Relaxed structures from a DFT study of these cases:
- an O vacancy with added N near the interface of amorphous HfO2 on amorphous InGa3Zn2O8
- an O vacancy near the interface of amorphous HfO2 on amorphous InGa3Zn2O8

They can include metastable forms and reference structures, such as a clean host or a free molecule. Learned potentials proposed many of the starting structures, and made any amorphous part.

A periodic cell (Ga30Hf40In10NO159Zn20, charge +2, net moment 1 μB), relaxed in r2SCAN:
260
Lattice="11 0 0 0 11 0 0 0 25.96" pbc="T T T"
Ga 0.866 4.849 0.203
O 0.631 1.335 0.374
Ga 1.817 9.364 0.548
O 4.517 5.739 0.721
O 4.289 10.987 0.658
O 0.561 8.039 0.802
O 10.27 5.835 0.95
O 3.455 8.459 0.91
Zn 4.767 1.889 0.987
In 9.739 2.435 1.095
O 7.691 9.963 1.322
Zn 7.278 0.851 1.725
O 1.834 5.51 1.687
O 7.187 5.872 1.708
Zn 7.09 7.974 1.787
In 9.781 9.826 1.836
O 1.026 10.364 1.931
Ga 1.402 1.295 2.126
O 6.221 2.617 2.134
Zn 5.718 4.577 2.073
Ga 4.506 9.77 2.092
O 3.157 2.026 2.173
Ga 0.507 6.781 2.273
O 9.054 7.794 2.331
O 0.591 3.035 2.384
O 9.328 0.865 2.483
Ga 8.903 5.606 2.524
In 3.465 6.769 2.458
O 8.9 3.722 2.55
Zn 2.633 3.84 2.696
O 5.238 8.074 2.852
O 5.775 0.051 3
O 1.702 7.859 3.174
O 4.249 4.896 3.367
O 3.338 10.161 3.467
Zn 7.554 2.869 3.61
O 10.592 5.797 3.564
Zn 4.053 1.003 3.687
Ga 1.497 9.671 3.727
Ga 0.173 4.07 3.892
O 10.318 9.645 4.003
O 1.173 0.759 4.061
O 8.176 6.055 4.283
In 10.089 0.802 4.513
In 9.082 7.943 4.492
Ga 6.749 10.634 4.484
O 1.909 4.267 4.572
Ga 5.467 7.861 4.7
O 7.114 8.867 4.698
O 3.486 6.895 4.861
O 8.033 0.943 4.968
O 10.246 2.965 5.041
O 6.627 3.542 5.102
Ga 3.485 5.042 5.15
O 3.701 1.938 5.267
Ga 7.227 5.181 5.542
O 1.649 9.372 5.605
O 5.89 6.412 5.717
O 5.893 0.203 6.016
In 1.918 1.219 6.013
Zn 5.094 2.861 6.135
Ga 2.772 8.045 6.082
O 4.583 8.685 6.344
O 9.769 7.889 6.466
O 10.829 0.331 6.582
Zn 0.022 9.333 6.673
Ga 7.476 1.063 6.79
Ga 10.475 3.373 6.811
O 4.09 4.487 6.825
Ga 4.742 10.361 7.14
O 1.099 2.652 7.311
O 10.528 5.128 7.308
O 7.941 5.179 7.271
Zn 5.696 7.249 7.397
O 3.058 0.06 7.452
O 6.321 2.295 7.574
O 9.131 2.295 7.608
Ga 9.132 6.6 7.615
O 2.049 7.447 7.671
O 8.343 10.746 7.844
Zn 0.969 5.895 8.16
O 7.435 7.619 8.243
Ga 9.966 0.615 8.261
In 7.708 3.574 8.641
O 5.789 10.339 8.65
Ga 4.245 4.66 8.715
O 0.38 9.855 8.703
O 4.574 6.647 8.858
Ga 7.468 9.385 8.87
Ga 2.192 10.39 8.939
Zn 1.811 2.638 9.021
Zn 5.465 1.531 9.171
O 3.783 2.904 9.239
O 10.2 6.896 9.236
Ga 2.884 7.416 9.386
O 2.391 5.495 9.528
O 6.024 4.579 9.573
O 3.454 9.199 9.57
Ga 10.718 8.677 10.031
O 1.926 0.811 10.053
O 9.933 1.025 10.134
O 7.215 1.967 10.055
In 6.324 6.59 10.182
O 8.928 9.328 10.178
O 8.852 4.13 10.436
O 6.431 8.757 10.501
O 1.002 3.306 10.633
O 1.381 7.806 10.572
Ga 4.903 9.879 10.628
Ga 9.543 5.839 10.656
O 4.851 0.701 10.766
Ga 8.28 0.819 11.026
Ga 1.752 4.938 11.234
O 8.137 6.798 11.234
Zn 0.504 0.307 11.256
In 3.342 1.996 11.26
Zn 7.141 3.369 11.48
In 10.252 2.939 11.74
Ga 7.931 8.72 11.712
O 10.908 5.338 11.791
O 5.05 6.607 11.85
O 0.046 9.538 11.843
O 3.223 3.986 11.899
O 7.625 10.608 12.246
O 4.562 9.328 12.347
Ga 1.26 8.1 12.438
O 8.363 2.064 12.492
Ga 4.569 5.013 12.499
O 0.217 1.381 12.795
O 5.994 3.916 12.818
O 2.101 6.321 12.803
O 2.975 0.929 12.967
Zn 5.671 7.987 13.154
O 7.599 8.145 13.447
O 10.658 7.629 13.461
Zn 3.602 10.183 13.647
Zn 10.12 9.522 13.721
O 0.884 3.597 13.914
Hf 0.248 5.732 13.861
N 10.538 3.712 13.992
O 2.201 8.638 14.016
Hf 7.357 0.726 14.081
Hf 1.573 1.353 14.307
O 4.332 5.273 14.377
O 5.714 2.003 14.748
Zn 8.325 6.863 14.669
Hf 3.201 6.953 14.719
O 8.79 10.534 14.779
Hf 5.785 3.994 14.942
O 0.366 10.612 14.928
O 7.547 4.92 14.988
O 4.939 7.951 14.967
O 5.958 10.586 15.216
O 8.43 2.057 15.307
O 1.623 5.793 15.354
O 2.988 10.802 15.424
O 3.007 2.458 15.498
O 9.945 5.9 15.459
Hf 9.162 3.959 15.825
O 0.477 1.891 15.974
Hf 9.851 0.75 16.097
Hf 4.549 1.002 16.134
Hf 1.479 9.434 16.212
O 7.74 7.602 16.372
Hf 6.09 8.89 16.47
O 2.687 7.763 16.587
O 10.902 8.068 16.706
O 5.607 4.095 16.96
O 10.963 4.119 16.98
Hf 1.824 2.986 17.148
Hf 0.666 6.197 17.113
O 10.109 10.364 17.522
O 5.94 1.279 17.585
O 8.399 4.4 17.579
O 5.364 7.273 17.64
O 9.482 1.874 17.843
Hf 9.082 8.472 17.791
O 7.463 9.741 17.842
O 4.833 9.831 17.806
O 3.501 1.941 17.905
Hf 6.795 5.781 17.888
O 2.087 10.151 17.889
O 2.151 4.88 17.998
Hf 3.608 8.146 18.475
O 1.035 1.85 18.641
Hf 5.3 2.926 18.771
O 8.177 6.905 18.826
Hf 10.047 3.678 18.9
O 10.683 5.774 18.87
O 1.597 7.54 18.956
Hf 6.408 0.023 19.226
Hf 10.072 0.477 19.249
Hf 2.664 0.554 19.349
O 6.003 4.887 19.425
O 10.103 8.449 19.546
O 3.767 6.52 19.726
O 6.909 2.163 19.774
Hf 1.762 5.665 19.943
O 4.638 0.96 19.976
O 3.235 9.48 20.085
O 8.357 10.846 20.1
O 8.782 4.536 20.178
O 0.755 10.824 20.186
O 0.672 3.953 20.311
O 4.213 3.461 20.42
O 9.828 2.131 20.459
Hf 9.446 6.491 20.487
Hf 0.918 8.808 20.544
O 6.136 9.765 20.89
O 2.365 1.65 21.137
Hf 4.717 5.345 21.21
Hf 7.632 3.263 21.326
O 0.402 6.805 21.258
O 8.084 7.707 21.363
Hf 0.547 2.321 21.535
O 2.625 5.564 21.763
Hf 8.094 9.652 21.813
Hf 4.364 9.062 21.872
O 10.278 9.491 21.923
Hf 4.221 2.035 22.009
O 6.634 4.908 21.973
O 5.296 7.197 22.018
O 2.283 8.436 22.126
O 9.124 5.662 22.433
O 6.24 2.141 22.493
O 4.231 10.979 22.51
O 4.251 3.988 22.903
O 8.709 2.812 22.967
Hf 7.229 6.683 22.955
O 0.472 3.494 23.125
Hf 1.631 6.764 23.096
O 0.428 0.947 23.214
O 7.183 8.727 23.484
O 8.677 10.766 23.487
Hf 10.668 10.164 23.75
Hf 9.645 4.398 23.907
O 3.171 1.728 24.011
O 0.315 8.207 23.951
O 4.272 8.934 24.007
Hf 7.104 2.2 24.422
O 3.109 6.371 24.398
O 0.312 5.796 24.516
O 5.799 5.971 24.461
Hf 3.923 10.875 24.557
O 6.068 0.315 24.68
Hf 1.269 2.187 24.663
O 8.499 6.548 24.701
Hf 4.142 4.487 24.804
O 1.916 10.301 24.943
O 8.022 3.928 25.083
Hf 7.496 9.967 25.155
O 5.417 3.001 25.401
Hf 10.194 7.368 25.403
Hf 4.639 7.468 25.359
O 10.675 3.496 25.529
O 2.328 3.83 25.473
O 9.605 9.419 25.511
Zn 7.202 5.498 25.811
O 8.207 1.27 25.886
O 6.301 8.385 25.957

A periodic cell (Ga30Hf40In10NO159Zn20, charge +3), relaxed in r2SCAN:
260
Lattice="11 0 0 0 11 0 0 0 25.96" pbc="T T T"
Ga 0.895 4.831 0.221
O 0.642 1.318 0.363
Ga 1.844 9.343 0.557
O 4.55 5.729 0.727
O 4.319 10.984 0.655
O 0.613 8.001 0.796
O 3.492 8.457 0.913
Zn 4.789 1.887 0.991
O 10.298 5.82 0.955
In 9.745 2.441 1.088
O 7.716 9.958 1.321
Zn 7.297 0.849 1.727
O 1.862 5.503 1.7
O 7.214 5.874 1.706
Zn 7.119 7.973 1.788
In 9.802 9.83 1.843
O 1.037 10.353 1.927
Ga 1.414 1.297 2.11
O 6.241 2.62 2.142
Zn 5.744 4.579 2.086
Ga 4.53 9.774 2.095
O 3.17 2.025 2.161
Ga 0.533 6.777 2.284
O 9.088 7.797 2.331
O 0.603 3.041 2.366
O 9.34 0.871 2.475
Ga 8.923 5.607 2.533
In 3.487 6.772 2.464
O 8.916 3.723 2.558
Zn 2.66 3.835 2.702
O 5.261 8.08 2.852
O 5.795 0.056 2.993
O 1.722 7.868 3.178
O 4.267 4.902 3.375
O 3.358 10.175 3.465
Zn 7.568 2.874 3.625
O 10.609 5.799 3.571
Zn 4.078 1.016 3.678
Ga 1.519 9.684 3.724
Ga 0.184 4.069 3.878
O 1.177 0.775 4.038
O 10.319 9.66 4.02
O 8.185 6.073 4.282
In 10.091 0.822 4.501
In 9.082 7.959 4.495
Ga 6.757 10.659 4.489
O 1.918 4.251 4.574
Ga 5.474 7.891 4.701
O 7.122 8.895 4.712
O 3.493 6.902 4.861
O 8.031 0.985 4.956
O 10.251 2.985 5.043
O 6.645 3.569 5.116
Ga 3.485 5.052 5.149
O 3.72 1.988 5.235
Ga 7.23 5.215 5.546
O 1.652 9.392 5.6
O 5.899 6.451 5.727
O 5.888 0.251 6.006
In 1.915 1.31 5.961
Zn 5.1 2.899 6.134
Ga 2.764 8.054 6.067
O 4.567 8.729 6.328
O 9.753 7.92 6.482
O 10.823 0.37 6.554
Zn 0.002 9.374 6.617
Ga 7.475 1.123 6.776
Ga 10.45 3.41 6.813
O 4.078 4.515 6.837
Ga 4.705 10.415 7.109
O 1.085 2.692 7.292
O 7.933 5.225 7.28
O 10.512 5.157 7.349
O 3.031 0.152 7.424
Zn 5.689 7.306 7.394
O 6.316 2.333 7.584
O 9.115 2.334 7.621
Ga 9.129 6.633 7.638
O 2.015 7.453 7.644
O 8.328 10.802 7.839
Ga 9.97 0.642 8.237
Zn 0.994 5.875 8.152
O 7.421 7.665 8.273
O 5.755 10.386 8.622
In 7.669 3.63 8.653
Ga 4.257 4.726 8.719
O 0.316 9.941 8.693
Ga 7.428 9.45 8.843
O 4.565 6.722 8.852
Ga 2.136 10.469 8.888
Zn 1.895 2.683 8.952
Zn 5.466 1.57 9.175
O 3.816 2.954 9.249
O 10.146 6.949 9.292
Ga 2.854 7.474 9.35
O 2.411 5.568 9.545
O 3.4 9.259 9.459
O 6.004 4.65 9.581
Ga 10.659 8.744 10.013
O 1.913 0.86 10.059
O 9.939 1.103 10.13
O 7.17 2.073 10.118
In 6.318 6.647 10.178
O 8.872 9.434 10.179
O 8.788 4.22 10.411
O 1.039 3.429 10.501
O 1.331 7.887 10.54
O 6.359 8.814 10.492
Ga 4.816 9.908 10.563
Ga 9.482 5.904 10.71
O 4.84 0.715 10.752
Ga 8.272 0.918 11.017
Ga 1.801 4.986 11.247
Zn 0.512 0.363 11.296
In 3.346 2.012 11.255
O 8.109 6.901 11.316
In 10.294 2.962 11.5
Zn 7.16 3.428 11.62
Ga 7.841 8.851 11.681
O 0.002 9.61 11.842
O 3.232 3.983 11.926
O 10.793 5.185 11.863
O 5.051 6.545 11.851
O 4.285 9.256 12.209
O 7.551 10.749 12.226
Ga 1.223 8.153 12.399
O 8.519 2.168 12.469
Ga 4.622 4.963 12.554
O 1.983 6.339 12.725
O 0.39 1.592 12.766
O 3.116 0.97 13.016
O 5.999 3.87 13.026
Zn 5.479 8.024 13.062
O 7.351 8.399 13.393
O 10.594 7.686 13.451
Zn 3.549 10.151 13.641
Zn 10.119 9.584 13.704
Hf 0.093 5.782 13.81
O 2.119 8.654 13.993
Hf 7.34 0.727 14.097
O 1.011 3.559 14.135
Hf 1.701 1.354 14.331
O 4.109 5.251 14.369
Zn 8.103 7.067 14.421
O 9.197 5.59 14.509
N 10.867 3.716 14.602
Hf 3.086 6.975 14.684
O 8.814 10.585 14.774
O 5.744 1.89 14.875
O 4.841 7.942 14.921
O 0.38 10.662 14.855
Hf 5.3 3.818 15.174
O 6.005 10.498 15.177
O 8.465 2.098 15.265
O 1.413 5.93 15.307
O 2.93 10.78 15.434
O 3.212 2.519 15.536
O 6.97 4.863 15.651
Hf 8.889 4.024 15.778
Hf 9.926 0.816 16.051
O 0.709 1.774 16.096
Hf 4.623 0.762 16.247
O 7.803 7.657 16.244
Hf 1.352 9.459 16.261
Hf 6.089 8.807 16.4
O 2.594 7.726 16.598
O 10.821 7.922 16.652
O 10.874 4.273 16.779
Hf 1.962 2.905 17.23
O 5.155 3.946 17.164
Hf 0.864 6.256 17.242
O 10.216 10.325 17.407
O 4.716 9.815 17.545
O 5.377 7.225 17.598
O 5.993 1.193 17.657
O 8.413 4.309 17.657
O 9.541 1.835 17.8
Hf 6.742 5.623 17.781
Hf 9.036 8.412 17.767
O 3.485 1.73 17.94
O 7.414 9.671 17.878
O 2.042 10.071 17.938
O 2.177 4.791 18.031
Hf 3.63 8.114 18.449
O 1.03 1.851 18.71
O 8.166 6.805 18.717
Hf 5.28 2.817 18.878
Hf 10.092 3.645 18.853
O 10.737 5.709 18.864
O 1.635 7.464 18.962
Hf 10.176 0.45 19.192
Hf 6.546 0.025 19.308
Hf 2.716 0.452 19.427
O 6.074 4.753 19.431
O 10.117 8.374 19.508
O 3.811 6.467 19.705
O 6.987 2.084 19.815
O 4.697 0.931 20.02
Hf 1.801 5.598 20.026
O 3.387 9.445 20.042
O 8.482 10.782 20.083
O 8.862 4.466 20.177
O 0.793 10.755 20.204
O 0.715 3.918 20.34
O 9.874 2.076 20.419
Hf 9.443 6.431 20.445
O 4.162 3.437 20.453
Hf 0.874 8.742 20.575
O 6.219 9.769 20.935
O 2.393 1.582 21.159
Hf 4.773 5.318 21.2
Hf 7.675 3.242 21.332
O 0.416 6.742 21.264
O 8.107 7.665 21.326
Hf 0.567 2.274 21.53
O 2.684 5.56 21.804
Hf 8.168 9.604 21.826
Hf 4.421 9.033 21.881
O 10.335 9.414 21.939
O 6.671 4.886 21.971
O 5.339 7.173 22.008
Hf 4.236 2.016 22.062
O 2.318 8.409 22.08
O 9.145 5.629 22.408
O 6.26 2.131 22.496
O 4.255 10.949 22.518
O 4.296 3.978 22.92
O 8.741 2.788 22.968
Hf 7.274 6.654 22.954
O 0.492 3.462 23.118
Hf 1.676 6.755 23.128
O 0.467 0.918 23.216
O 7.26 8.69 23.486
O 8.743 10.733 23.483
Hf 10.728 10.139 23.776
Hf 9.677 4.387 23.905
O 3.202 1.705 24.018
O 0.373 8.188 23.971
O 4.306 8.903 24.006
Hf 7.125 2.183 24.424
O 3.144 6.365 24.421
O 0.347 5.774 24.516
O 5.842 5.958 24.464
Hf 3.95 10.844 24.564
O 6.1 0.288 24.664
Hf 1.29 2.182 24.662
O 8.555 6.492 24.687
Hf 4.176 4.478 24.819
O 1.938 10.274 24.945
O 8.06 3.899 25.092
Hf 7.54 9.962 25.157
O 5.447 2.985 25.403
Hf 10.23 7.344 25.414
Hf 4.686 7.452 25.376
O 10.705 3.487 25.528
O 2.357 3.817 25.476
O 9.652 9.398 25.521
Zn 7.243 5.472 25.816
O 8.229 1.242 25.877
O 6.349 8.376 25.947

A periodic cell (Ga30Hf40In10NO159Zn20, charge +3, net moment 2 μB), relaxed in r2SCAN:
260
Lattice="11 0 0 0 11 0 0 0 25.96" pbc="T T T"
O 6.352 8.364 0.01
Ga 0.889 4.803 0.234
O 0.649 1.312 0.383
Ga 1.841 9.331 0.568
O 4.567 5.701 0.738
O 4.324 10.979 0.664
O 0.501 8.086 0.879
O 3.486 8.436 0.904
Zn 4.799 1.879 1.003
O 10.301 5.809 0.974
In 9.761 2.424 1.102
O 7.697 9.959 1.31
Zn 7.291 0.846 1.71
O 1.874 5.515 1.684
O 7.215 5.851 1.7
Zn 7.114 7.945 1.774
In 9.841 9.796 1.807
O 1.104 10.374 1.942
Ga 1.44 1.303 2.124
Zn 5.752 4.564 2.106
Ga 4.535 9.771 2.097
O 3.194 2.033 2.183
O 6.259 2.612 2.153
Ga 0.56 6.772 2.294
O 9.014 7.795 2.313
O 9.341 0.83 2.45
O 0.623 3.057 2.361
Ga 8.925 5.596 2.536
In 3.51 6.771 2.466
O 8.913 3.71 2.557
Zn 2.683 3.844 2.722
O 5.276 8.084 2.845
O 5.811 0.068 2.974
O 1.76 7.866 3.161
O 4.282 4.923 3.394
O 3.396 10.163 3.499
O 10.61 5.815 3.57
Zn 4.085 1.012 3.713
Zn 7.591 2.844 3.658
Ga 1.542 9.676 3.725
Ga 0.201 4.082 3.878
O 1.184 0.776 4.046
O 10.328 9.639 3.959
O 8.183 6.069 4.271
In 10.095 0.796 4.485
In 9.069 7.968 4.48
Ga 6.77 10.674 4.478
O 1.929 4.302 4.565
Ga 5.464 7.916 4.709
O 7.118 8.912 4.704
O 8.028 1.025 4.909
O 3.498 6.947 4.882
O 10.268 2.975 5.011
O 6.63 3.565 5.123
Ga 3.487 5.101 5.17
O 3.685 1.995 5.254
Ga 7.211 5.222 5.53
O 1.637 9.381 5.591
O 5.89 6.462 5.711
O 5.88 0.298 5.967
In 1.895 1.272 5.99
Zn 5.053 2.932 6.149
Ga 2.788 8.094 6.112
O 4.598 8.752 6.348
O 9.741 7.945 6.446
O 10.802 0.351 6.536
Ga 7.447 1.2 6.742
Zn 0.025 9.352 6.677
Ga 10.44 3.442 6.776
O 4.076 4.557 6.847
Ga 4.751 10.449 7.11
O 1.039 2.669 7.297
O 10.514 5.19 7.269
O 7.908 5.267 7.262
O 3.038 0.077 7.393
Zn 5.673 7.28 7.401
O 9.049 2.375 7.516
O 6.267 2.374 7.588
Ga 9.093 6.678 7.602
O 2.043 7.52 7.699
O 8.281 10.826 7.756
Ga 9.899 0.699 8.158
Zn 0.942 5.96 8.154
O 7.389 7.724 8.243
In 7.66 3.679 8.632
O 0.399 9.86 8.666
O 5.739 10.513 8.656
Ga 4.227 4.728 8.756
Ga 7.421 9.508 8.839
Zn 1.861 2.645 8.949
O 4.547 6.723 8.875
Ga 2.201 10.382 8.88
Zn 5.429 1.628 9.216
O 3.802 2.934 9.204
O 10.181 6.97 9.182
Ga 2.852 7.462 9.434
O 2.377 5.529 9.511
O 6.002 4.694 9.62
O 3.446 9.244 9.629
O 1.965 0.817 9.97
O 9.922 1.105 9.982
Ga 10.694 8.706 9.975
O 7.147 2.119 10.07
O 8.917 9.407 10.103
In 6.294 6.722 10.197
O 8.855 4.26 10.325
O 6.377 8.902 10.49
Ga 9.515 5.951 10.629
O 1.329 7.843 10.607
O 1.184 3.225 10.668
Ga 4.849 9.998 10.684
O 4.81 0.829 10.841
Zn 0.482 0.351 11.046
Ga 8.334 1.067 11.002
Ga 1.823 4.939 11.239
O 8.125 6.932 11.217
In 3.227 2.064 11.309
Zn 7.207 3.587 11.509
O 10.944 5.353 11.626
Ga 7.913 8.884 11.641
In 10.352 3.113 11.727
O 3.411 4.101 11.781
O 10.993 9.56 11.825
O 4.998 6.771 11.874
O 7.679 10.804 12.162
O 8.49 2.353 12.375
Ga 4.666 5.139 12.534
Ga 1.071 8.088 12.501
O 4.576 9.618 12.472
O 10.845 1.169 12.653
O 2.041 6.341 12.812
O 6.138 4.129 12.94
O 2.599 1.002 12.98
Zn 5.584 8.139 13.187
Zn 10.165 10.436 13.347
O 0.858 3.616 13.354
O 7.479 8.4 13.353
O 10.519 7.433 13.47
Zn 3.331 10.318 13.672
Hf 0.275 5.534 13.768
O 2.065 8.659 14.049
Hf 7.094 0.579 14.078
N 9.291 4.617 14.071
Hf 1.176 1.8 14.165
O 4.213 5.248 14.396
O 5.415 1.854 14.462
Zn 8.835 7.659 14.47
Hf 3.131 6.97 14.722
O 8.754 10.47 14.665
Hf 5.563 3.845 14.959
O 4.88 7.944 14.986
O 9.642 5.474 15.143
O 0.423 10.884 15.074
O 5.966 10.529 15.33
O 7.985 1.86 15.379
O 10.539 2.278 15.356
O 1.52 5.784 15.355
O 2.518 2.288 15.607
O 3.169 10.578 15.614
O 7.09 4.68 15.842
Hf 9.657 0.643 16.046
Hf 9.01 3.588 15.979
Hf 4.482 1.057 16.155
O 7.927 7.654 16.215
Hf 1.481 9.521 16.236
Hf 6.153 8.79 16.483
O 2.657 7.67 16.647
O 4.79 3.24 16.706
O 10.901 7.894 16.659
O 0.153 4.104 17.025
Hf 0.944 6.233 17.263
Hf 1.947 3.046 17.354
O 5.458 7.108 17.526
O 10.292 10.303 17.47
O 5.886 1.06 17.611
O 8.662 4.4 17.739
Hf 7.032 5.721 17.693
O 9.378 1.839 17.754
Hf 9.196 8.434 17.779
O 7.593 9.729 17.763
O 3.386 1.679 18.023
O 5.018 9.572 18.047
O 2.105 10.026 17.985
O 2.377 4.886 18.119
Hf 3.732 7.996 18.494
O 0.838 1.862 18.555
Hf 5.269 2.729 18.757
O 8.291 6.872 18.762
Hf 10.199 3.633 18.905
O 6.084 4.594 18.951
O 10.845 5.713 18.952
O 1.705 7.446 19.021
Hf 10.135 0.47 19.168
Hf 6.475 10.882 19.229
Hf 2.743 0.359 19.454
O 10.213 8.377 19.547
O 6.962 2.011 19.747
O 3.9 6.441 19.8
O 4.692 0.871 20.043
Hf 1.835 5.595 20.071
O 3.29 9.381 20.135
O 8.463 10.728 20.063
O 0.765 10.803 20.218
O 8.932 4.477 20.261
O 9.855 2.073 20.447
O 4.308 3.425 20.448
O 0.822 3.853 20.354
Hf 9.517 6.44 20.494
Hf 0.968 8.764 20.578
O 6.209 9.708 20.945
O 2.409 1.598 21.127
Hf 7.701 3.158 21.239
Hf 4.748 5.279 21.302
O 0.464 6.754 21.322
O 8.127 7.655 21.334
Hf 0.572 2.204 21.549
O 6.705 4.872 21.821
Hf 8.173 9.597 21.801
O 2.697 5.539 21.869
Hf 4.43 9.004 21.911
Hf 4.27 1.976 22.021
O 10.355 9.401 21.963
O 5.347 7.142 22.074
O 2.325 8.409 22.181
O 6.284 2.109 22.482
O 9.176 5.677 22.488
O 4.259 10.928 22.529
O 8.749 2.759 22.93
O 4.314 3.939 22.944
Hf 7.284 6.642 22.949
O 0.511 3.422 23.121
O 0.483 0.888 23.232
Hf 1.665 6.758 23.167
O 7.238 8.68 23.475
O 8.728 10.728 23.476
Hf 10.721 10.114 23.781
Hf 9.705 4.322 23.866
O 3.209 1.69 24.023
O 0.378 8.177 24.036
O 4.325 8.894 24.038
Hf 7.131 2.17 24.395
O 0.335 5.755 24.543
O 5.84 5.918 24.458
O 3.143 6.339 24.462
Hf 3.95 10.837 24.573
O 6.104 0.283 24.664
Hf 1.308 2.152 24.676
O 8.491 6.58 24.743
Hf 4.177 4.444 24.844
O 8.061 3.9 25.037
O 1.944 10.268 24.96
Hf 7.533 9.936 25.117
O 5.464 2.964 25.412
Hf 10.202 7.314 25.434
Hf 4.686 7.42 25.371
O 10.7 3.466 25.53
O 2.358 3.789 25.499
O 9.621 9.4 25.519
Zn 7.245 5.444 25.809
O 8.219 1.246 25.896
